Relaxed crystal structures

CsTbMnS3 (Cmcm), relaxed in r2SCAN+rVV10:
{"group": "Cmcm", "cell": {"a": 4.035, "b": 15.24, "c": 10.662}, "sites": [["Cs", "4c", 0, 0.2628, 0.25], ["Tb", "4a", 0, 0, 0], ["Mn", "4c", 0, 0.5407, 0.25], ["S", "4c", 0, 0.9517, 0.25], ["S", "8f", 0, 0.3833, 0.5581]]}

CsLiHfSe3 (Cmcm), relaxed in r2SCAN+rVV10:
{"group": "Cmcm", "cell": {"a": 3.937, "b": 15.592, "c": 10.401}, "sites": [["Cs", "4c", 0, 0.2596, 0.25], ["Hf", "4a", 0, 0, 0], ["Li", "4c", 0, 0.5421, 0.25], ["Se", "4c", 0, 0.9507, 0.25], ["Se", "8f", 0, 0.3851, 0.5418]]}

CsLiHfTe3 (Cmcm), relaxed in r2SCAN+rVV10:
{"group": "Cmcm", "cell": {"a": 4.214, "b": 16.569, "c": 11.168}, "sites": [["Cs", "4c", 0, 0.2553, 0.25], ["Hf", "4a", 0, 0, 0], ["Li", "4c", 0, 0.5409, 0.25], ["Te", "4c", 0, 0.9445, 0.25], ["Te", "8f", 0, 0.3815, 0.5412]]}

CsCuHfSe3 (Pnma), relaxed in r2SCAN+rVV10:
{"group": "Pnma", "cell": {"a": 16.164, "b": 3.896, "c": 10.297}, "sites": [["Cs", "4c", 0.2361, 0.25, 0.0313], ["Cu", "4c", 0.4901, 0.25, 0.5926], ["Hf", "4c", 0.0132, 0.25, 0.3262], ["Se", "4c", 0.0828, 0.25, 0.5701], ["Se", "4c", 0.3819, 0.25, 0.7567], ["Se", "4c", 0.4189, 0.25, 0.3769]]}

CsCuHfSe3 (P21/m), relaxed in r2SCAN+rVV10:
{"group": "P2_1/m", "cell": {"a": 9.247, "b": 3.897, "c": 10.293, "beta": 119.07}, "sites": [["Cs", "2e", 0.4724, 0.25, 0.7372], ["Cu", "2e", 0.9806, 0.25, 0.3989], ["Hf", "2e", 0.0268, 0.25, 0.8378], ["Se", "2e", 0.1656, 0.25, 0.1423], ["Se", "2e", 0.7642, 0.25, 0.1405], ["Se", "2e", 0.8373, 0.25, 0.552]]}
